Relaxed structures from a DFT study of one Cs atom on free-standing monolayer 1H-MoS2 with a vacancy of one Mo and three of its S neighbours (cut from the upper face)

They can include metastable forms and reference structures, such as a clean host or a free molecule. Learned potentials proposed many of the starting structures, and made any amorphous part.

A slab (CsMo26S51, net moment 1 μB), relaxed in r2SCAN+rVV10:
78
Lattice="14.2758 8.2421 0 -14.2758 8.2421 0 0 0 17" pbc="T T F"
S 11.098 10.063 5.944
S -1.621 4.617 5.961
S 1.627 4.622 5.973
S 9.497 7.324 5.992
S -0.001 7.357 6.03
S -11.099 9.978 6.035
S -3.131 12.79 6.045
S 0.059 1.729 6.12
S -4.782 4.561 6.074
S 4.764 4.565 6.054
S -9.558 7.294 6.083
S -6.359 7.304 6.087
S -3.193 7.325 6.061
S 3.187 7.342 6.06
S 6.336 7.328 6.063
S -7.937 10.055 6.07
S -4.767 10.056 6.074
S -1.592 10.072 6.075
S 1.588 10.081 6.072
S 4.761 10.088 6.087
S 7.927 10.08 6.079
S -6.343 12.807 6.058
S 0.039 12.826 6.055
S 6.319 12.822 6.112
S 3.141 12.865 6.102
S -1.262 15.669 6.563
Mo -1.539 2.768 7.405
Mo 1.553 2.812 7.459
Mo 0.002 5.491 7.541
Mo 11.103 8.211 7.464
Mo 4.741 2.737 7.604
Mo -3.172 5.479 7.602
Mo 3.175 5.497 7.601
Mo 6.345 5.49 7.611
Mo -7.946 8.229 7.633
Mo -4.767 8.228 7.635
Mo -1.593 8.231 7.61
Mo 1.587 8.238 7.612
Mo 4.761 8.244 7.631
Mo 7.937 8.231 7.611
Mo -6.35 10.978 7.623
Mo -3.184 10.974 7.635
Mo -0.004 10.979 7.633
Mo 3.164 10.993 7.637
Mo 9.557 10.96 7.602
Mo -4.731 13.738 7.588
Mo -1.58 13.671 7.598
Mo -6.349 5.479 7.651
Mo -11.105 8.215 7.657
Mo 6.347 10.985 7.652
Mo 1.528 13.729 7.662
Mo 4.724 13.746 7.665
S -13.068 7.557 8.637
S -2.954 1.734 9.065
S 3.038 1.867 9.122
S -1.53 4.494 9.081
S 1.531 4.548 9.111
S -0.004 7.291 9.139
S 9.601 7.334 9.116
S -4.727 4.538 9.173
S 4.751 4.567 9.161
S 7.95 4.589 9.154
S -6.353 7.317 9.198
S -3.166 7.296 9.174
S 3.167 7.312 9.173
S 6.359 7.318 9.176
S -9.557 7.36 9.212
S -7.956 10.076 9.173
S -4.771 10.063 9.19
S -1.591 10.05 9.181
S 1.58 10.056 9.181
S 4.753 10.071 9.199
S 7.975 10.053 9.175
S -3.177 12.841 9.174
S -0.049 12.835 9.212
S 3.093 12.834 9.203
S 6.333 12.816 9.211
Cs 0.064 1.837 11.056

A slab (CsMo26S51, net moment 1 μB), relaxed in r2SCAN+rVV10:
78
Lattice="14.2758 8.2421 0 -14.2758 8.2421 0 0 0 17" pbc="T T F"
S -3.169 1.86 5.947
S -1.598 4.618 5.994
S 1.63 4.579 6.046
S 7.899 4.585 6.032
S 9.462 7.357 5.962
S -3.193 12.784 5.975
S 0.08 12.885 6.036
S -7.948 4.621 6.113
S -4.77 4.599 6.081
S 4.753 4.606 6.076
S -6.36 7.338 6.088
S -9.575 7.352 6.104
S -3.181 7.353 6.064
S 0.01 7.352 6.06
S 3.18 7.362 6.076
S 6.332 7.365 6.063
S -11.092 10.058 6.057
S -7.94 10.089 6.074
S -4.768 10.073 6.061
S -1.576 10.096 6.056
S 1.596 10.109 6.071
S 4.767 10.116 6.089
S 7.932 10.123 6.075
S 3.176 12.892 6.084
S -1.473 15.588 6.12
S 0.071 1.519 6.566
Mo 11.105 8.209 7.407
Mo -1.562 2.784 7.467
Mo 9.517 5.515 7.542
Mo -1.662 13.754 7.459
Mo -4.716 2.748 7.604
Mo 1.642 2.796 7.599
Mo 4.762 2.776 7.635
Mo -3.164 5.515 7.613
Mo 0.008 5.49 7.59
Mo 3.177 5.533 7.637
Mo 6.347 5.527 7.612
Mo -7.942 8.267 7.638
Mo -4.763 8.259 7.633
Mo -1.586 8.265 7.613
Mo 1.59 8.273 7.625
Mo 4.763 8.277 7.637
Mo 7.941 8.27 7.603
Mo -6.344 11.011 7.614
Mo -3.177 11.006 7.603
Mo -0.003 11.03 7.606
Mo 3.173 11.029 7.635
Mo -9.547 5.541 7.666
Mo -6.343 5.515 7.654
Mo -11.128 8.317 7.663
Mo 6.353 11.021 7.653
Mo 1.605 13.772 7.657
S -13.081 7.559 8.637
S -1.555 4.523 9.119
S 7.956 4.621 9.141
S 9.615 7.339 9.084
S 11.294 9.953 9.066
S -3.176 12.905 9.113
S -0.102 12.941 9.123
S 3.132 1.887 9.213
S -7.936 4.612 9.213
S -4.722 4.571 9.176
S 1.563 4.593 9.176
S 4.772 4.615 9.183
S -3.162 7.339 9.178
S -0.003 7.325 9.156
S -9.571 7.409 9.204
S -6.348 7.353 9.201
S 3.172 7.362 9.192
S 6.37 7.355 9.175
S -7.922 10.108 9.182
S -4.753 10.106 9.175
S -1.583 10.107 9.162
S 1.568 10.114 9.175
S 4.759 10.105 9.2
S 7.979 10.087 9.175
S 3.119 12.86 9.213
Cs -1.553 15.544 11.053

A slab (CsMo26S51, net moment 1 μB), relaxed in r2SCAN+rVV10:
78
Lattice="14.2758 8.2421 0 -14.2758 8.2421 0 0 0 17" pbc="T T F"
Cs 1.469 15.595 5.95
S -3.193 1.849 7.762
S -1.607 4.592 7.81
S 9.478 7.347 7.791
S -3.179 12.777 7.809
S -7.954 4.597 7.932
S -4.779 4.585 7.892
S 1.622 4.552 7.866
S 4.75 4.575 7.893
S 7.911 4.573 7.855
S -9.589 7.315 7.931
S -6.365 7.32 7.901
S -3.184 7.335 7.875
S 0.004 7.326 7.875
S 3.177 7.333 7.89
S 6.332 7.339 7.876
S -11.112 10.009 7.891
S -7.944 10.069 7.889
S -4.768 10.06 7.876
S -1.574 10.083 7.877
S 1.595 10.084 7.89
S 4.761 10.092 7.905
S 7.922 10.101 7.889
S 0.086 12.881 7.884
S 3.17 12.879 7.921
S -1.449 15.581 8.03
S 0.064 1.525 8.356
Mo -1.598 2.757 9.287
Mo 11.095 8.237 9.254
Mo -1.651 13.707 9.329
Mo -4.731 2.736 9.42
Mo 1.635 2.776 9.425
Mo -3.17 5.497 9.425
Mo 0 5.464 9.407
Mo 6.345 5.503 9.426
Mo 9.528 5.504 9.372
Mo -4.766 8.241 9.444
Mo -1.59 8.244 9.426
Mo 1.587 8.245 9.439
Mo 4.761 8.25 9.449
Mo 7.937 8.246 9.418
Mo -6.346 10.992 9.428
Mo -3.181 10.991 9.423
Mo 0.006 11.006 9.432
Mo 4.756 2.746 9.452
Mo -9.54 5.509 9.497
Mo -6.349 5.497 9.467
Mo 3.171 5.505 9.452
Mo -7.945 8.248 9.453
Mo -11.14 8.267 9.513
Mo 3.17 10.999 9.456
Mo 6.348 10.997 9.468
Mo 1.62 13.766 9.522
S 1.211 15.765 10.537
S -1.569 4.5 10.932
S 9.607 7.335 10.907
S 11.258 9.964 10.902
S 3.125 1.869 11.043
S -7.928 4.582 11.036
S -4.73 4.559 10.991
S 1.556 4.573 10.996
S 4.77 4.588 10.997
S 7.956 4.602 10.959
S -6.35 7.336 11.013
S -3.166 7.321 10.99
S -0.009 7.301 10.97
S 3.17 7.335 11.005
S 6.367 7.33 10.99
S -9.558 7.381 11.034
S -7.925 10.088 10.997
S -4.758 10.084 10.99
S -1.584 10.083 10.98
S 1.57 10.081 10.997
S 4.758 10.074 11.016
S 7.969 10.064 10.99
S -3.184 12.871 10.953
S -0.096 12.897 10.971
S 3.134 12.82 11.05

A slab (CsMo26S51, net moment 1 μB), relaxed in r2SCAN+rVV10:
78
Lattice="14.2758 8.2421 0 -14.2758 8.2421 0 0 0 17" pbc="T T F"
Cs 12.082 7.333 5.715
S -1.617 4.616 8.007
S 1.63 4.61 8.02
S 11.108 10.065 8.019
S -7.963 4.596 8.145
S -4.781 4.572 8.108
S 4.765 4.58 8.094
S 7.94 4.587 8.113
S -9.556 7.315 8.118
S -6.356 7.32 8.116
S -3.189 7.336 8.093
S 6.335 7.342 8.109
S 9.509 7.344 8.078
S 0 7.359 8.068
S 3.182 7.35 8.095
S -11.103 10.006 8.071
S -7.931 10.073 8.105
S -4.762 10.075 8.113
S -1.591 10.089 8.117
S 1.585 10.097 8.112
S 4.752 10.102 8.123
S 7.918 10.09 8.124
S -3.122 12.829 8.119
S 0.033 12.869 8.119
S 0.05 1.76 8.161
S 3.131 12.887 8.153
S -1.21 15.735 8.841
Mo -1.549 2.792 9.484
Mo 1.564 2.81 9.524
Mo -4.734 2.737 9.648
Mo 4.745 2.749 9.641
Mo -3.169 5.492 9.635
Mo 0.002 5.492 9.581
Mo 3.169 5.507 9.639
Mo -1.591 8.241 9.644
Mo 1.585 8.248 9.647
Mo 11.082 8.245 9.596
Mo -9.551 5.524 9.702
Mo -6.35 5.496 9.68
Mo 6.341 5.505 9.657
Mo 9.539 5.513 9.661
Mo -11.101 8.242 9.691
Mo -7.94 8.245 9.664
Mo -4.764 8.24 9.666
Mo 7.923 8.248 9.669
Mo 4.753 8.258 9.668
Mo -6.348 10.992 9.665
Mo -3.184 10.984 9.683
Mo -0.002 10.992 9.678
Mo 3.162 11.006 9.677
Mo 6.339 11.002 9.688
Mo -1.57 13.668 9.707
Mo 1.535 13.747 9.733
S -13.039 7.579 10.683
S -2.996 1.798 11.138
S -1.531 4.521 11.137
S 3.055 1.883 11.171
S -7.942 4.594 11.244
S -4.733 4.563 11.208
S 1.534 4.556 11.156
S 4.745 4.577 11.201
S 7.936 4.595 11.207
S -6.35 7.33 11.229
S -3.164 7.308 11.206
S -0.004 7.297 11.175
S 3.159 7.322 11.21
S 6.34 7.333 11.223
S 9.561 7.349 11.205
S -9.553 7.384 11.247
S -7.954 10.086 11.211
S -4.771 10.067 11.229
S -1.589 10.054 11.221
S 1.581 10.061 11.219
S 4.749 10.084 11.237
S 7.958 10.079 11.221
S -3.19 12.833 11.248
S -0.028 12.824 11.285
S 3.109 12.843 11.253

A slab (CsMo26S51, net moment 1 μB), relaxed in r2SCAN+rVV10:
78
Lattice="14.2758 8.2421 0 -14.2758 8.2421 0 0 0 17" pbc="T T F"
Cs -0.312 2.344 5.714
S 9.463 7.319 8.008
S 11.108 10.058 8.022
S -3.183 12.752 8.023
S 1.598 4.516 8.121
S -4.785 4.567 8.126
S -1.612 4.562 8.081
S 4.736 4.56 8.119
S -6.378 7.302 8.125
S -3.197 7.312 8.111
S -0.009 7.299 8.115
S 3.163 7.313 8.115
S 6.322 7.32 8.095
S -11.134 10.006 8.12
S -7.958 10.048 8.114
S -4.781 10.038 8.098
S -1.59 10.051 8.096
S 1.581 10.059 8.107
S 4.752 10.07 8.117
S 7.92 10.081 8.109
S -6.38 12.789 8.069
S 0.052 12.838 8.072
S 3.157 12.844 8.119
S 6.308 12.824 8.147
S -9.601 7.314 8.155
S -1.506 15.545 8.162
S 0.037 1.408 8.842
Mo 11.076 8.171 9.486
Mo -1.657 13.709 9.526
Mo -1.605 2.75 9.598
Mo 6.337 5.484 9.645
Mo 7.929 8.225 9.637
Mo -6.357 10.972 9.649
Mo -3.191 10.971 9.641
Mo -0.014 10.985 9.643
Mo 9.533 10.958 9.649
Mo -4.762 13.721 9.584
Mo 1.648 2.752 9.708
Mo -6.364 5.479 9.69
Mo -3.188 5.483 9.671
Mo -0.011 5.452 9.663
Mo 3.165 5.491 9.684
Mo -7.956 8.227 9.679
Mo -4.781 8.224 9.671
Mo -1.604 8.225 9.659
Mo 1.577 8.228 9.667
Mo 4.751 8.233 9.667
Mo -11.143 8.266 9.734
Mo -9.527 10.974 9.68
Mo 3.16 10.98 9.666
Mo 6.336 10.978 9.681
Mo 1.58 13.719 9.692
Mo 4.71 13.736 9.703
S 1.185 15.729 10.681
S 9.588 7.292 11.139
S 11.215 9.922 11.14
S -4.755 4.537 11.223
S -1.59 4.515 11.208
S 1.561 4.572 11.25
S 4.768 4.576 11.223
S -6.365 7.314 11.239
S -3.187 7.312 11.226
S -0.017 7.299 11.21
S 3.166 7.325 11.231
S 6.358 7.313 11.208
S 7.952 10.044 11.21
S -7.93 10.069 11.221
S -4.768 10.072 11.213
S -1.598 10.072 11.203
S 1.559 10.072 11.212
S 4.747 10.061 11.23
S -6.328 12.823 11.177
S 3.098 12.808 11.248
S 6.32 12.807 11.246
S -3.184 12.863 11.158
S -0.109 12.882 11.173
S 3.15 1.839 11.286
S -9.574 7.354 11.254

A slab (CsMo26S51, net moment 1 μB), relaxed in r2SCAN+rVV10:
78
Lattice="14.2758 8.2421 0 -14.2758 8.2421 0 0 0 17" pbc="T T F"
S -3.203 1.849 6.377
S 3.183 1.843 6.357
S -1.621 4.629 6.411
S 1.613 4.652 6.395
S -12.669 7.313 6.389
S -9.423 7.313 6.361
S 9.458 7.332 6.412
S 3.23 12.745 6.362
S -3.221 12.762 6.396
S -0.005 12.805 6.358
S -7.882 4.55 6.463
S -4.755 4.573 6.497
S 4.75 4.58 6.49
S 7.896 4.566 6.485
S -6.322 7.321 6.493
S -3.179 7.348 6.502
S 6.323 7.321 6.502
S -0.007 7.364 6.485
S 3.173 7.356 6.499
S -7.945 10.084 6.481
S -4.784 10.058 6.499
S -1.592 10.08 6.491
S 1.57 10.081 6.482
S 4.774 10.057 6.493
S 7.937 10.073 6.497
S 0.014 1.64 6.777
S -1.41 15.654 6.786
Mo -11.066 8.162 7.793
Mo 1.673 13.743 7.794
Mo -1.601 2.793 7.88
Mo 1.568 2.83 7.864
Mo 11.056 8.233 7.883
Mo -1.665 13.709 7.867
Mo -4.731 2.731 8.036
Mo 4.712 2.728 8.011
Mo -9.511 5.491 7.955
Mo -6.337 5.489 8.047
Mo -3.169 5.505 8.044
Mo -0.004 5.493 7.995
Mo 3.161 5.511 8.038
Mo 9.518 5.499 7.997
Mo -7.938 8.234 8.019
Mo 7.923 8.233 8.045
Mo -6.366 10.984 8.05
Mo -3.194 10.991 8.039
Mo -0.006 11.039 8.013
Mo 3.176 10.999 8.02
Mo 6.354 10.985 8.047
Mo 6.327 5.489 8.054
Mo -4.765 8.242 8.066
Mo 4.755 8.247 8.066
Mo -1.591 8.26 8.054
Mo 1.58 8.263 8.05
S -2.994 1.73 9.521
S -1.552 4.524 9.543
S 1.548 4.532 9.545
S -9.614 7.309 9.5
S 9.582 7.324 9.544
S -11.308 9.919 9.45
S -3.151 12.877 9.546
S 3.139 12.913 9.5
S 0.032 13.073 9.453
S 4.721 4.547 9.59
S -7.958 4.595 9.572
S -4.741 4.561 9.598
S 7.941 4.589 9.586
S -6.372 7.323 9.605
S -3.168 7.327 9.616
S -0.004 7.312 9.586
S 3.157 7.331 9.613
S 6.346 7.321 9.616
S -7.986 10.061 9.583
S -4.771 10.084 9.613
S -1.578 10.122 9.591
S 1.57 10.127 9.584
S 4.748 10.098 9.606
S 7.955 10.067 9.598
Cs -14.215 8.217 10.643
